Relaxed crystal structures

LuZnFeO4 (R3m), relaxed in r2SCAN+U:
{"group": "R3m", "cell": {"a": 3.39, "c": 25.649}, "sites": [["Lu", "3a", 0, 0, 0], ["Zn", "3a", 0, 0, 0.2159], ["Fe", "3a", 0, 0, 0.7846], ["O", "3a", 0, 0, 0.1185], ["O", "3a", 0, 0, 0.2924], ["O", "3a", 0, 0, 0.7081], ["O", "3a", 0, 0, 0.8628]]}

MnFeGaO4 (Imma), relaxed in r2SCAN+U:
{"group": "Imma", "cell": {"a": 5.901, "b": 6.061, "c": 8.515}, "sites": [["Ga", "4e", 0, 0.25, 0.6351], ["Fe", "4a", 0, 0, 0], ["Mn", "4c", 0.25, 0.25, 0.25], ["O", "8h", 0, 0.9984, 0.2362], ["O", "8i", 0.2395, 0.25, 0.9952]]}

FeVO4 (C2/m), relaxed in r2SCAN+U:
{"group": "C2/m", "cell": {"a": 9.938, "b": 8.987, "c": 6.836, "beta": 107.11}, "sites": [["Fe", "4g", 0, 0.1876, 0], ["Fe", "4i", 0.2074, 0, 0.3669], ["V", "4h", 0, 0.2497, 0.5], ["V", "4i", 0.7287, 0, 0.0965], ["O", "8j", 0.0459, 0.1537, 0.301], ["O", "8j", 0.1367, 0.3432, 0.0259], ["O", "4i", 0.1411, 0, 0.0415], ["O", "8j", 0.1419, 0.3526, 0.6085], ["O", "4i", 0.2014, 0, 0.6453]]}
